Relaxed surfaces of Hf3ZrN4 (P63/mmc)

Miller indices refer to the conventional cell with roughly a = 3.2 Å, c = 21.3 Å. A slab's termination, or an adsorbate's site, needn't be the most stable one. Unless it was free, the lattice is the bulk crystal's, which may come from another functional.

A (10-10) slab (18 Hf, 24 N and 6 Zr atoms), relaxed in r2SCAN with the first 32 atoms held:
48
Lattice="3.1943 0 0 0 21.244 0 0 0 27.9095" pbc="T T F"
Hf 0 0 11.188
Hf 0 10.622 11.188
N 0 14.493 11.188
N 0 17.373 11.188
N 1.597 1.338 12.111
N 1.597 9.284 12.111
Hf 1.597 13.248 12.111
Hf 1.597 18.618 12.111
Hf 0 2.626 13.033
Hf 0 7.996 13.033
N 0 11.96 13.033
Zr 0 15.933 13.033
N 0 19.906 13.033
Hf 1.597 0 13.955
N 1.597 3.871 13.955
N 1.597 6.751 13.955
Hf 1.597 10.622 13.955
N 1.597 14.493 13.955
N 1.597 17.373 13.955
N 0 1.338 14.877
Zr 0 5.311 14.877
N 0 9.284 14.877
Hf 0 13.248 14.877
Hf 0 18.618 14.877
Hf 1.597 2.626 15.799
Hf 1.597 7.996 15.799
N 1.597 11.96 15.799
N 1.597 19.906 15.799
Hf 0 0 16.721
N 0 3.871 16.721
N 0 6.751 16.721
Hf 0 10.622 16.721
Zr 0 15.933 7.757
N 1.597 14.476 8.443
N 1.597 17.39 8.443
Hf 0 13.279 9.433
Hf 0 18.587 9.433
N 1.597 11.869 10.196
N 1.597 19.997 10.196
Zr 1.597 15.933 10.316
Zr 1.597 5.311 17.593
N 1.597 1.247 17.713
N 1.597 9.375 17.713
Hf 0 2.657 18.477
Hf 0 7.965 18.477
N 1.597 3.854 19.466
N 1.597 6.768 19.466
Zr 0 5.311 20.152

A (10-10) slab with H added as an adsorbate (1 H, 36 Hf, 48 N and 12 Zr atoms), relaxed in r2SCAN with the first 80 atoms held:
97
Lattice="6.3886 0 0 0 21.244 0 0 0 27.9095" pbc="T T F"
Zr 0 15.933 6.507
Zr 3.194 15.933 6.507
N 1.597 14.476 7.193
N 4.791 14.476 7.193
N 1.597 17.39 7.193
N 4.791 17.39 7.193
Hf 0 13.279 8.183
Hf 3.194 13.279 8.183
Hf 0 18.587 8.183
Hf 3.194 18.587 8.183
N 1.597 11.869 8.946
N 4.791 11.869 8.946
N 1.597 19.997 8.946
N 4.791 19.997 8.946
Zr 1.597 15.933 9.066
Zr 4.791 15.933 9.066
Hf 0 0 9.938
Hf 3.194 0 9.938
Hf 0 10.622 9.938
Hf 3.194 10.622 9.938
N 0 14.493 9.938
N 3.194 14.493 9.938
N 0 17.373 9.938
N 3.194 17.373 9.938
N 1.597 1.338 10.861
N 4.791 1.338 10.861
N 1.597 9.284 10.861
N 4.791 9.284 10.861
Hf 1.597 13.248 10.861
Hf 4.791 13.248 10.861
Hf 1.597 18.618 10.861
Hf 4.791 18.618 10.861
Hf 0 2.626 11.783
Hf 3.194 2.626 11.783
Hf 0 7.996 11.783
Hf 3.194 7.996 11.783
N 0 11.96 11.783
N 3.194 11.96 11.783
Zr 0 15.933 11.783
Zr 3.194 15.933 11.783
N 0 19.906 11.783
N 3.194 19.906 11.783
Hf 1.597 0 12.705
Hf 4.791 0 12.705
N 1.597 3.871 12.705
N 4.791 3.871 12.705
N 1.597 6.751 12.705
N 4.791 6.751 12.705
Hf 1.597 10.622 12.705
Hf 4.791 10.622 12.705
N 1.597 14.493 12.705
N 4.791 14.493 12.705
N 1.597 17.373 12.705
N 4.791 17.373 12.705
N 0 1.338 13.627
N 3.194 1.338 13.627
Zr 0 5.311 13.627
Zr 3.194 5.311 13.627
N 0 9.284 13.627
N 3.194 9.284 13.627
Hf 0 13.248 13.627
Hf 3.194 13.248 13.627
Hf 0 18.618 13.627
Hf 3.194 18.618 13.627
Hf 1.597 2.626 14.549
Hf 4.791 2.626 14.549
Hf 1.597 7.996 14.549
Hf 4.791 7.996 14.549
N 1.597 11.96 14.549
N 4.791 11.96 14.549
N 1.597 19.906 14.549
N 4.791 19.906 14.549
Hf 0 0 15.471
Hf 3.194 0 15.471
N 0 3.871 15.471
N 3.194 3.871 15.471
N 0 6.751 15.471
N 3.194 6.751 15.471
Hf 0 10.622 15.471
Hf 3.194 10.622 15.471
Zr 4.791 5.311 16.328
Zr 1.597 5.311 16.366
N 1.597 1.251 16.462
N 4.791 1.252 16.469
N 1.597 9.371 16.462
N 4.791 9.37 16.469
Hf 3.2 2.666 17.23
Hf 6.383 2.666 17.23
Hf 3.2 7.956 17.23
Hf 6.383 7.956 17.23
N 1.597 3.843 18.157
N 4.791 3.863 18.227
N 1.597 6.779 18.157
N 4.791 6.759 18.227
Zr 0.026 5.311 18.96
Zr 3.168 5.311 18.96
H 1.597 5.311 20.356

A (10-10) slab with H added as an adsorbate (1 H, 36 Hf, 48 N and 12 Zr atoms), relaxed in r2SCAN with the first 80 atoms held:
97
Lattice="6.3886 0 0 0 21.244 0 0 0 27.9095" pbc="T T F"
Zr 0 15.933 6.507
Zr 3.194 15.933 6.507
N 1.597 14.476 7.193
N 4.791 14.476 7.193
N 1.597 17.39 7.193
N 4.791 17.39 7.193
Hf 0 13.279 8.183
Hf 3.194 13.279 8.183
Hf 0 18.587 8.183
Hf 3.194 18.587 8.183
N 1.597 11.869 8.946
N 4.791 11.869 8.946
N 1.597 19.997 8.946
N 4.791 19.997 8.946
Zr 1.597 15.933 9.066
Zr 4.791 15.933 9.066
Hf 0 0 9.938
Hf 3.194 0 9.938
Hf 0 10.622 9.938
Hf 3.194 10.622 9.938
N 0 14.493 9.938
N 3.194 14.493 9.938
N 0 17.373 9.938
N 3.194 17.373 9.938
N 1.597 1.338 10.861
N 4.791 1.338 10.861
N 1.597 9.284 10.861
N 4.791 9.284 10.861
Hf 1.597 13.248 10.861
Hf 4.791 13.248 10.861
Hf 1.597 18.618 10.861
Hf 4.791 18.618 10.861
Hf 0 2.626 11.783
Hf 3.194 2.626 11.783
Hf 0 7.996 11.783
Hf 3.194 7.996 11.783
N 0 11.96 11.783
N 3.194 11.96 11.783
Zr 0 15.933 11.783
Zr 3.194 15.933 11.783
N 0 19.906 11.783
N 3.194 19.906 11.783
Hf 1.597 0 12.705
Hf 4.791 0 12.705
N 1.597 3.871 12.705
N 4.791 3.871 12.705
N 1.597 6.751 12.705
N 4.791 6.751 12.705
Hf 1.597 10.622 12.705
Hf 4.791 10.622 12.705
N 1.597 14.493 12.705
N 4.791 14.493 12.705
N 1.597 17.373 12.705
N 4.791 17.373 12.705
N 0 1.338 13.627
N 3.194 1.338 13.627
Zr 0 5.311 13.627
Zr 3.194 5.311 13.627
N 0 9.284 13.627
N 3.194 9.284 13.627
Hf 0 13.248 13.627
Hf 3.194 13.248 13.627
Hf 0 18.618 13.627
Hf 3.194 18.618 13.627
Hf 1.597 2.626 14.549
Hf 4.791 2.626 14.549
Hf 1.597 7.996 14.549
Hf 4.791 7.996 14.549
N 1.597 11.96 14.549
N 4.791 11.96 14.549
N 1.597 19.906 14.549
N 4.791 19.906 14.549
Hf 0 0 15.471
Hf 3.194 0 15.471
N 0 3.871 15.471
N 3.194 3.871 15.471
N 0 6.751 15.471
N 3.194 6.751 15.471
Hf 0 10.622 15.471
Hf 3.194 10.622 15.471
Zr 1.604 5.312 16.331
Zr 4.784 5.312 16.331
N 1.596 1.251 16.468
N 4.792 1.251 16.468
N 1.596 9.371 16.468
N 4.792 9.371 16.468
Hf 0 2.668 17.233
Hf 3.194 2.662 17.222
Hf 0 7.955 17.232
Hf 3.194 7.96 17.222
N 1.598 3.868 18.206
N 4.79 3.868 18.206
N 1.599 6.752 18.205
N 4.79 6.752 18.205
Zr 3.194 5.311 18.882
Zr 0 5.313 18.964
H 0 5.313 20.914

A (10-10) slab with OH added as an adsorbate (1 H, 36 Hf, 48 N, 1 O and 12 Zr atoms), relaxed in r2SCAN with the first 80 atoms held:
98
Lattice="6.3886 0 0 0 21.244 0 0 0 27.9095" pbc="T T F"
Zr 0 15.933 6.507
Zr 3.194 15.933 6.507
N 1.597 14.476 7.193
N 4.791 14.476 7.193
N 1.597 17.39 7.193
N 4.791 17.39 7.193
Hf 0 13.279 8.183
Hf 3.194 13.279 8.183
Hf 0 18.587 8.183
Hf 3.194 18.587 8.183
N 1.597 11.869 8.946
N 4.791 11.869 8.946
N 1.597 19.997 8.946
N 4.791 19.997 8.946
Zr 1.597 15.933 9.066
Zr 4.791 15.933 9.066
Hf 0 0 9.938
Hf 3.194 0 9.938
Hf 0 10.622 9.938
Hf 3.194 10.622 9.938
N 0 14.493 9.938
N 3.194 14.493 9.938
N 0 17.373 9.938
N 3.194 17.373 9.938
N 1.597 1.338 10.861
N 4.791 1.338 10.861
N 1.597 9.284 10.861
N 4.791 9.284 10.861
Hf 1.597 13.248 10.861
Hf 4.791 13.248 10.861
Hf 1.597 18.618 10.861
Hf 4.791 18.618 10.861
Hf 0 2.626 11.783
Hf 3.194 2.626 11.783
Hf 0 7.996 11.783
Hf 3.194 7.996 11.783
N 0 11.96 11.783
N 3.194 11.96 11.783
Zr 0 15.933 11.783
Zr 3.194 15.933 11.783
N 0 19.906 11.783
N 3.194 19.906 11.783
Hf 1.597 0 12.705
Hf 4.791 0 12.705
N 1.597 3.871 12.705
N 4.791 3.871 12.705
N 1.597 6.751 12.705
N 4.791 6.751 12.705
Hf 1.597 10.622 12.705
Hf 4.791 10.622 12.705
N 1.597 14.493 12.705
N 4.791 14.493 12.705
N 1.597 17.373 12.705
N 4.791 17.373 12.705
N 0 1.338 13.627
N 3.194 1.338 13.627
Zr 0 5.311 13.627
Zr 3.194 5.311 13.627
N 0 9.284 13.627
N 3.194 9.284 13.627
Hf 0 13.248 13.627
Hf 3.194 13.248 13.627
Hf 0 18.618 13.627
Hf 3.194 18.618 13.627
Hf 1.597 2.626 14.549
Hf 4.791 2.626 14.549
Hf 1.597 7.996 14.549
Hf 4.791 7.996 14.549
N 1.597 11.96 14.549
N 4.791 11.96 14.549
N 1.597 19.906 14.549
N 4.791 19.906 14.549
Hf 0 0 15.471
Hf 3.194 0 15.471
N 0 3.871 15.471
N 3.194 3.871 15.471
N 0 6.751 15.471
N 3.194 6.751 15.471
Hf 0 10.622 15.471
Hf 3.194 10.622 15.471
Zr 4.791 5.311 16.332
Zr 1.597 5.311 16.367
N 1.597 1.256 16.456
N 4.791 1.254 16.47
N 1.597 9.366 16.457
N 4.791 9.368 16.469
Hf 3.2 2.674 17.233
Hf 6.383 2.674 17.233
Hf 3.199 7.946 17.233
Hf 6.383 7.946 17.233
N 1.597 6.787 18.15
N 1.597 3.833 18.155
N 4.791 3.869 18.226
N 4.791 6.754 18.227
Zr 0.008 5.313 18.988
Zr 3.186 5.313 18.988
O 1.597 5.402 20.53
H 1.597 5.081 21.433

A (10-10) slab with OH added as an adsorbate (1 H, 36 Hf, 48 N, 1 O and 12 Zr atoms), relaxed in r2SCAN with the first 80 atoms held:
98
Lattice="6.3886 0 0 0 21.244 0 0 0 27.9095" pbc="T T F"
Zr 0 15.933 6.507
Zr 3.194 15.933 6.507
N 1.597 14.476 7.193
N 4.791 14.476 7.193
N 1.597 17.39 7.193
N 4.791 17.39 7.193
Hf 0 13.279 8.183
Hf 3.194 13.279 8.183
Hf 0 18.587 8.183
Hf 3.194 18.587 8.183
N 1.597 11.869 8.946
N 4.791 11.869 8.946
N 1.597 19.997 8.946
N 4.791 19.997 8.946
Zr 1.597 15.933 9.066
Zr 4.791 15.933 9.066
Hf 0 0 9.938
Hf 3.194 0 9.938
Hf 0 10.622 9.938
Hf 3.194 10.622 9.938
N 0 14.493 9.938
N 3.194 14.493 9.938
N 0 17.373 9.938
N 3.194 17.373 9.938
N 1.597 1.338 10.861
N 4.791 1.338 10.861
N 1.597 9.284 10.861
N 4.791 9.284 10.861
Hf 1.597 13.248 10.861
Hf 4.791 13.248 10.861
Hf 1.597 18.618 10.861
Hf 4.791 18.618 10.861
Hf 0 2.626 11.783
Hf 3.194 2.626 11.783
Hf 0 7.996 11.783
Hf 3.194 7.996 11.783
N 0 11.96 11.783
N 3.194 11.96 11.783
Zr 0 15.933 11.783
Zr 3.194 15.933 11.783
N 0 19.906 11.783
N 3.194 19.906 11.783
Hf 1.597 0 12.705
Hf 4.791 0 12.705
N 1.597 3.871 12.705
N 4.791 3.871 12.705
N 1.597 6.751 12.705
N 4.791 6.751 12.705
Hf 1.597 10.622 12.705
Hf 4.791 10.622 12.705
N 1.597 14.493 12.705
N 4.791 14.493 12.705
N 1.597 17.373 12.705
N 4.791 17.373 12.705
N 0 1.338 13.627
N 3.194 1.338 13.627
Zr 0 5.311 13.627
Zr 3.194 5.311 13.627
N 0 9.284 13.627
N 3.194 9.284 13.627
Hf 0 13.248 13.627
Hf 3.194 13.248 13.627
Hf 0 18.618 13.627
Hf 3.194 18.618 13.627
Hf 1.597 2.626 14.549
Hf 4.791 2.626 14.549
Hf 1.597 7.996 14.549
Hf 4.791 7.996 14.549
N 1.597 11.96 14.549
N 4.791 11.96 14.549
N 1.597 19.906 14.549
N 4.791 19.906 14.549
Hf 0 0 15.471
Hf 3.194 0 15.471
N 0 3.871 15.471
N 3.194 3.871 15.471
N 0 6.751 15.471
N 3.194 6.751 15.471
Hf 0 10.622 15.471
Hf 3.194 10.622 15.471
Zr 1.6 5.311 16.334
Zr 4.788 5.311 16.334
N 1.596 1.252 16.468
N 4.793 1.252 16.468
N 1.595 9.37 16.468
N 4.793 9.37 16.468
Hf 0 2.683 17.246
Hf 3.194 2.653 17.217
Hf 0 7.939 17.245
Hf 3.194 7.969 17.217
N 1.603 3.862 18.203
N 4.785 3.862 18.203
N 1.603 6.761 18.203
N 4.785 6.761 18.203
Zr 3.194 5.311 18.853
Zr 0 5.311 19.036
O 0 5.312 21.01
H 0 5.309 21.964

A (10-10) slab (24 Hf, 32 N and 8 Zr atoms), relaxed in RPBE:
64
Lattice="3.2259 0 0 0 21.4377 0 0 0 30.8309" pbc="T T F"
Zr 0 16.078 7.847
N 1.613 14.625 8.526
N 1.613 17.532 8.526
Hf 0 13.453 9.545
Hf 0 18.703 9.545
N 1.613 12.052 10.308
N 1.613 20.105 10.308
Zr 1.613 16.078 10.455
Hf 0 10.849 11.349
N 0 14.65 11.32
N 0 17.507 11.32
Hf 0 21.307 11.349
N 1.613 1.309 12.08
N 1.613 9.41 12.08
Hf 1.613 13.387 12.285
Hf 1.613 18.769 12.285
Hf 0 2.52 13.101
Hf 0 8.199 13.101
N 0 12.076 13.132
N 0 20.08 13.132
Zr 0 16.078 13.269
N 1.613 3.859 13.876
N 1.613 6.86 13.876
Hf 1.613 10.777 14.047
Hf 1.613 21.379 14.047
N 1.613 14.684 14.164
N 1.613 17.472 14.164
Zr 0 5.359 14.713
N 0 1.363 14.863
N 0 9.356 14.863
Hf 0 13.38 14.982
Hf 0 18.777 14.982
Hf 1.613 2.661 15.849
Hf 1.613 8.058 15.849
N 1.613 12.082 15.968
N 1.613 20.075 15.968
Zr 1.613 16.078 16.118
N 0 3.966 16.667
N 0 6.753 16.667
Hf 0 0.058 16.784
Hf 0 10.66 16.784
N 0 14.578 16.955
N 0 17.579 16.955
Zr 1.613 5.359 17.562
N 1.613 1.358 17.699
N 1.613 9.361 17.699
Hf 1.613 13.238 17.73
Hf 1.613 18.918 17.73
Hf 0 2.668 18.546
Hf 0 8.051 18.546
N 0 12.028 18.751
N 0 20.129 18.751
Hf 1.613 0.13 19.482
N 1.613 3.931 19.511
N 1.613 6.788 19.511
Hf 1.613 10.588 19.482
Zr 0 5.359 20.376
N 0 1.333 20.523
N 0 9.386 20.523
Hf 1.613 2.734 21.286
Hf 1.613 7.985 21.286
N 0 3.906 22.305
N 0 6.813 22.305
Zr 1.613 5.359 22.984

A (10-10) slab with H added as an adsorbate (1 H, 48 Hf, 64 N and 16 Zr atoms), relaxed in RPBE with the first 64 atoms held:
129
Lattice="6.4518 0 0 0 21.4377 0 0 0 30.8309" pbc="T T F"
Zr 0 16.078 6.597
Zr 3.226 16.078 6.597
N 1.613 14.625 7.276
N 4.839 14.625 7.276
N 1.613 17.532 7.276
N 4.839 17.532 7.276
Hf 0 13.453 8.295
Hf 3.226 13.453 8.295
Hf 0 18.703 8.295
Hf 3.226 18.703 8.295
N 1.613 12.052 9.058
N 4.839 12.052 9.058
N 1.613 20.105 9.058
N 4.839 20.105 9.058
Zr 1.613 16.078 9.205
Zr 4.839 16.078 9.205
Hf 0 10.849 10.099
Hf 3.226 10.849 10.099
N 0 14.65 10.07
N 3.226 14.65 10.07
N 0 17.507 10.07
N 3.226 17.507 10.07
Hf 0 21.307 10.099
Hf 3.226 21.307 10.099
N 1.613 1.309 10.83
N 4.839 1.309 10.83
N 1.613 9.41 10.83
N 4.839 9.41 10.83
Hf 1.613 13.387 11.035
Hf 4.839 13.387 11.035
Hf 1.613 18.769 11.035
Hf 4.839 18.769 11.035
Hf 0 2.52 11.851
Hf 3.226 2.52 11.851
Hf 0 8.199 11.851
Hf 3.226 8.199 11.851
N 0 12.076 11.882
N 3.226 12.076 11.882
N 0 20.08 11.882
N 3.226 20.08 11.882
Zr 0 16.078 12.019
Zr 3.226 16.078 12.019
N 1.613 3.859 12.626
N 4.839 3.859 12.626
N 1.613 6.86 12.626
N 4.839 6.86 12.626
Hf 1.613 10.777 12.797
Hf 4.839 10.777 12.797
Hf 1.613 21.379 12.797
Hf 4.839 21.379 12.797
N 1.613 14.684 12.914
N 4.839 14.684 12.914
N 1.613 17.472 12.914
N 4.839 17.472 12.914
Zr 0 5.359 13.463
Zr 3.226 5.359 13.463
N 0 1.363 13.613
N 3.226 1.363 13.613
N 0 9.356 13.613
N 3.226 9.356 13.613
Hf 0 13.38 13.732
Hf 3.226 13.38 13.732
Hf 0 18.777 13.732
Hf 3.226 18.777 13.732
Hf 1.613 2.662 14.597
Hf 4.839 2.662 14.597
Hf 1.613 8.057 14.597
Hf 4.839 8.057 14.597
N 1.614 12.082 14.719
N 4.838 12.082 14.719
N 1.614 20.074 14.719
N 4.838 20.074 14.719
Zr 1.613 16.078 14.864
Zr 4.839 16.078 14.864
N 0 3.965 15.416
N 3.226 3.963 15.414
N 0 6.754 15.415
N 3.226 6.756 15.414
Hf 0 0.058 15.538
Hf 3.226 0.061 15.538
Hf 0 10.661 15.538
Hf 3.226 10.658 15.538
N 0 14.574 15.706
N 3.226 14.574 15.705
N 0 17.582 15.706
N 3.226 17.583 15.705
Zr 1.612 5.359 16.31
Zr 4.84 5.359 16.31
N 1.612 1.361 16.451
N 4.84 1.361 16.451
N 1.612 9.358 16.451
N 4.84 9.358 16.451
Hf 1.613 13.24 16.483
Hf 4.839 13.24 16.483
Hf 1.613 18.917 16.483
Hf 4.839 18.917 16.483
Hf 0 2.674 17.296
Hf 3.226 2.672 17.293
Hf 0 8.045 17.295
Hf 3.226 8.047 17.293
N 0 12.027 17.502
N 3.226 12.026 17.499
N 0 20.13 17.502
N 3.226 20.131 17.499
Hf 1.613 0.129 18.232
Hf 4.839 0.129 18.232
Hf 1.613 10.59 18.232
Hf 4.839 10.59 18.232
N 1.615 3.929 18.263
N 4.837 3.929 18.263
N 1.615 6.79 18.263
N 4.837 6.79 18.262
Zr 0 5.359 19.144
Zr 3.226 5.36 19.11
N 0 1.342 19.272
N 3.226 1.338 19.276
N 0 9.377 19.272
N 3.226 9.381 19.275
Hf 1.619 2.743 20.041
Hf 4.832 2.743 20.042
Hf 1.62 7.976 20.041
Hf 4.832 7.976 20.041
N 0 3.902 20.992
N 0 6.818 20.991
N 3.226 3.917 21.068
N 3.226 6.801 21.068
Zr 1.577 5.36 21.796
Zr 4.876 5.36 21.796
H 0.001 5.364 23.225

A (10-10) slab with H added as an adsorbate (1 H, 48 Hf, 64 N and 16 Zr atoms), relaxed in RPBE with the first 64 atoms held:
129
Lattice="6.4518 0 0 0 21.4377 0 0 0 30.8309" pbc="T T F"
Zr 0 16.078 6.597
Zr 3.226 16.078 6.597
N 1.613 14.625 7.276
N 4.839 14.625 7.276
N 1.613 17.532 7.276
N 4.839 17.532 7.276
Hf 0 13.453 8.295
Hf 3.226 13.453 8.295
Hf 0 18.703 8.295
Hf 3.226 18.703 8.295
N 1.613 12.052 9.058
N 4.839 12.052 9.058
N 1.613 20.105 9.058
N 4.839 20.105 9.058
Zr 1.613 16.078 9.205
Zr 4.839 16.078 9.205
Hf 0 10.849 10.099
Hf 3.226 10.849 10.099
N 0 14.65 10.07
N 3.226 14.65 10.07
N 0 17.507 10.07
N 3.226 17.507 10.07
Hf 0 21.307 10.099
Hf 3.226 21.307 10.099
N 1.613 1.309 10.83
N 4.839 1.309 10.83
N 1.613 9.41 10.83
N 4.839 9.41 10.83
Hf 1.613 13.387 11.035
Hf 4.839 13.387 11.035
Hf 1.613 18.769 11.035
Hf 4.839 18.769 11.035
Hf 0 2.52 11.851
Hf 3.226 2.52 11.851
Hf 0 8.199 11.851
Hf 3.226 8.199 11.851
N 0 12.076 11.882
N 3.226 12.076 11.882
N 0 20.08 11.882
N 3.226 20.08 11.882
Zr 0 16.078 12.019
Zr 3.226 16.078 12.019
N 1.613 3.859 12.626
N 4.839 3.859 12.626
N 1.613 6.86 12.626
N 4.839 6.86 12.626
Hf 1.613 10.777 12.797
Hf 4.839 10.777 12.797
Hf 1.613 21.379 12.797
Hf 4.839 21.379 12.797
N 1.613 14.684 12.914
N 4.839 14.684 12.914
N 1.613 17.472 12.914
N 4.839 17.472 12.914
Zr 0 5.359 13.463
Zr 3.226 5.359 13.463
N 0 1.363 13.613
N 3.226 1.363 13.613
N 0 9.356 13.613
N 3.226 9.356 13.613
Hf 0 13.38 13.732
Hf 3.226 13.38 13.732
Hf 0 18.777 13.732
Hf 3.226 18.777 13.732
Hf 1.613 2.661 14.596
Hf 4.839 2.662 14.596
Hf 1.613 8.058 14.596
Hf 4.839 8.057 14.596
N 1.613 12.084 14.718
N 4.839 12.083 14.718
N 1.613 20.073 14.718
N 4.839 20.074 14.718
Zr 1.613 16.078 14.864
Zr 4.839 16.078 14.864
N 0.001 3.962 15.415
N 3.225 3.962 15.415
N 0.001 6.756 15.415
N 3.225 6.756 15.415
Hf 0.001 0.058 15.535
Hf 3.225 0.058 15.535
Hf 0.001 10.661 15.535
Hf 3.225 10.661 15.535
N 0 14.574 15.705
N 3.226 14.574 15.705
N 0 17.582 15.705
N 3.226 17.582 15.705
Zr 1.613 5.359 16.314
Zr 4.839 5.359 16.309
N 1.613 1.359 16.45
N 4.839 1.358 16.447
N 1.613 9.36 16.45
N 4.839 9.361 16.447
Hf 1.613 13.24 16.482
Hf 4.839 13.239 16.482
Hf 1.613 18.917 16.482
Hf 4.839 18.918 16.482
Hf 0.001 2.67 17.296
Hf 3.225 2.67 17.296
Hf 0.001 8.048 17.296
Hf 3.225 8.048 17.296
N 0 12.025 17.498
N 3.226 12.025 17.498
N 0 20.132 17.498
N 3.226 20.132 17.498
Hf 1.613 0.131 18.233
Hf 4.839 0.131 18.232
N 4.839 3.933 18.244
N 4.839 6.786 18.244
Hf 1.613 10.588 18.233
Hf 4.839 10.588 18.232
N 1.613 3.93 18.253
N 1.613 6.789 18.254
Zr 3.234 5.359 19.114
Zr 6.444 5.359 19.114
N 0.001 1.336 19.277
N 3.225 1.336 19.277
N 0.001 9.383 19.278
N 3.225 9.383 19.278
Hf 1.613 2.747 20.039
Hf 4.839 2.739 20.023
Hf 1.613 7.972 20.039
Hf 4.839 7.98 20.023
N 3.228 3.921 21.037
N 6.45 3.921 21.037
N 3.228 6.797 21.038
N 6.45 6.797 21.038
Zr 4.839 5.359 21.703
Zr 1.613 5.359 21.801
H 1.613 5.358 23.768

A (10-10) slab with OH added as an adsorbate (1 H, 48 Hf, 64 N, 1 O and 16 Zr atoms), relaxed in RPBE with the first 64 atoms held:
130
Lattice="6.4518 0 0 0 21.4377 0 0 0 30.8309" pbc="T T F"
Zr 0 16.078 6.597
Zr 3.226 16.078 6.597
N 1.613 14.625 7.276
N 4.839 14.625 7.276
N 1.613 17.532 7.276
N 4.839 17.532 7.276
Hf 0 13.453 8.295
Hf 3.226 13.453 8.295
Hf 0 18.703 8.295
Hf 3.226 18.703 8.295
N 1.613 12.052 9.058
N 4.839 12.052 9.058
N 1.613 20.105 9.058
N 4.839 20.105 9.058
Zr 1.613 16.078 9.205
Zr 4.839 16.078 9.205
Hf 0 10.849 10.099
Hf 3.226 10.849 10.099
N 0 14.65 10.07
N 3.226 14.65 10.07
N 0 17.507 10.07
N 3.226 17.507 10.07
Hf 0 21.307 10.099
Hf 3.226 21.307 10.099
N 1.613 1.309 10.83
N 4.839 1.309 10.83
N 1.613 9.41 10.83
N 4.839 9.41 10.83
Hf 1.613 13.387 11.035
Hf 4.839 13.387 11.035
Hf 1.613 18.769 11.035
Hf 4.839 18.769 11.035
Hf 0 2.52 11.851
Hf 3.226 2.52 11.851
Hf 0 8.199 11.851
Hf 3.226 8.199 11.851
N 0 12.076 11.882
N 3.226 12.076 11.882
N 0 20.08 11.882
N 3.226 20.08 11.882
Zr 0 16.078 12.019
Zr 3.226 16.078 12.019
N 1.613 3.859 12.626
N 4.839 3.859 12.626
N 1.613 6.86 12.626
N 4.839 6.86 12.626
Hf 1.613 10.777 12.797
Hf 4.839 10.777 12.797
Hf 1.613 21.379 12.797
Hf 4.839 21.379 12.797
N 1.613 14.684 12.914
N 4.839 14.684 12.914
N 1.613 17.472 12.914
N 4.839 17.472 12.914
Zr 0 5.359 13.463
Zr 3.226 5.359 13.463
N 0 1.363 13.613
N 3.226 1.363 13.613
N 0 9.356 13.613
N 3.226 9.356 13.613
Hf 0 13.38 13.732
Hf 3.226 13.38 13.732
Hf 0 18.777 13.732
Hf 3.226 18.777 13.732
Hf 1.613 2.661 14.596
Hf 4.839 2.661 14.596
Hf 1.613 8.058 14.596
Hf 4.839 8.058 14.596
N 1.614 12.083 14.718
N 4.838 12.083 14.718
N 1.614 20.073 14.718
N 4.838 20.073 14.718
Zr 1.613 16.078 14.865
Zr 4.839 16.078 14.865
N 0 3.965 15.414
N 3.226 3.963 15.414
N 0 6.754 15.413
N 3.226 6.755 15.414
Hf 0 0.058 15.537
Hf 3.226 0.061 15.538
Hf 0 10.66 15.537
Hf 3.226 10.658 15.539
N 0 14.574 15.706
N 3.226 14.573 15.705
N 0 17.582 15.706
N 3.226 17.583 15.705
Zr 1.613 5.359 16.311
Zr 4.839 5.359 16.311
N 1.612 1.362 16.451
N 4.84 1.362 16.451
N 1.612 9.357 16.452
N 4.84 9.357 16.452
Hf 1.613 13.24 16.483
Hf 4.839 13.24 16.483
Hf 1.613 18.916 16.483
Hf 4.839 18.916 16.483
Hf 0 2.673 17.293
Hf 3.226 2.672 17.294
Hf 0 8.045 17.291
Hf 3.226 8.046 17.294
N 0 12.026 17.503
N 3.226 12.027 17.501
N 0 20.131 17.502
N 3.226 20.129 17.501
Hf 1.614 0.129 18.229
Hf 4.838 0.129 18.229
Hf 1.614 10.59 18.229
Hf 4.838 10.59 18.229
N 1.612 3.928 18.262
N 4.839 3.928 18.262
N 1.612 6.791 18.262
N 4.84 6.791 18.261
Zr 0 5.359 19.142
Zr 3.226 5.359 19.112
N 0 1.345 19.265
N 3.226 1.336 19.279
N 0 9.374 19.265
N 3.226 9.383 19.277
Hf 1.619 2.747 20.042
Hf 4.833 2.747 20.042
Hf 1.619 7.969 20.042
Hf 4.833 7.97 20.042
N 0 3.894 20.989
N 0 6.822 20.982
N 3.226 3.922 21.067
N 3.226 6.799 21.067
Zr 1.594 5.362 21.814
Zr 4.857 5.362 21.813
O 0.001 5.48 23.41
H 0.001 5.006 24.254
